Relaxed structures: Li4SrSe2Br2

A uniaxial stress strained Li4SrSe2Br2 along [110]. Positive strain is tensile. Indices refer to the conventional cell of the ordered crystal (P4/mmm). The atoms and the rest of the lattice relaxed, so that the only stress is the imposed one.

Li4SrSe2Br2 (P4/mmm), relaxed in PBE (VASP):
{"group": "P4/mmm", "cell": {"a": 4.555, "c": 11.316}, "sites": [["Br", "1a", 0, 0, 0], ["Br", "1b", 0, 0, 0.5], ["Li", "4i", 0, 0.5, 0.1543], ["Se", "2h", 0.5, 0.5, 0.2342], ["Sr", "1d", 0.5, 0.5, 0.5]]}

Li4SrSe2Br2 (P4/mmm), -1.5% uniaxial strain along [110], relaxed in PBE (VASP):
{"group": "Cmmm", "cell": {"a": 6.345, "b": 6.461, "c": 11.367}, "sites": [["Br", "2a", 0, 0, 0], ["Br", "2d", 0, 0, 0.5], ["Li", "8m", 0.25, 0.25, 0.1542], ["Se", "4l", 0, 0.5, 0.2353], ["Sr", "2c", 0, 0.5, 0.5]]}

Li4SrSe2Br2 (P4/mmm), -0.75% uniaxial strain along [110], relaxed in PBE (VASP):
{"group": "Cmmm", "cell": {"a": 6.394, "b": 6.451, "c": 11.341}, "sites": [["Br", "2a", 0, 0, 0], ["Br", "2d", 0, 0, 0.5], ["Li", "8m", 0.25, 0.25, 0.1542], ["Se", "4l", 0, 0.5, 0.2348], ["Sr", "2c", 0, 0.5, 0.5]]}

Li4SrSe2Br2 (P4/mmm), +0.75% uniaxial strain along [110], relaxed in PBE (VASP):
{"group": "Cmmm", "cell": {"a": 6.433, "b": 6.49, "c": 11.291}, "sites": [["Br", "2a", 0, 0, 0], ["Br", "2d", 0, 0, 0.5], ["Li", "8m", 0.25, 0.25, 0.1544], ["Se", "4l", 0, 0.5, 0.2337], ["Sr", "2c", 0, 0.5, 0.5]]}

Li4SrSe2Br2 (P4/mmm), +1.5% uniaxial strain along [110], relaxed in PBE (VASP):
{"group": "Cmmm", "cell": {"a": 6.424, "b": 6.539, "c": 11.266}, "sites": [["Br", "2a", 0, 0, 0], ["Br", "2d", 0, 0, 0.5], ["Li", "8m", 0.25, 0.25, 0.1545], ["Se", "4l", 0, 0.5, 0.2331], ["Sr", "2c", 0, 0.5, 0.5]]}

Li4SrSe2Br2 (P4/mmm), +1.5% uniaxial strain along [110], other dimensions held, relaxed in PBE (VASP):
{"group": "Cmmm", "cell": {"a": 6.442, "b": 6.539, "c": 11.316}, "sites": [["Br", "2a", 0, 0, 0], ["Br", "2d", 0, 0, 0.5], ["Li", "8m", 0.25, 0.25, 0.155], ["Se", "4l", 0, 0.5, 0.2337], ["Sr", "2c", 0, 0.5, 0.5]]}
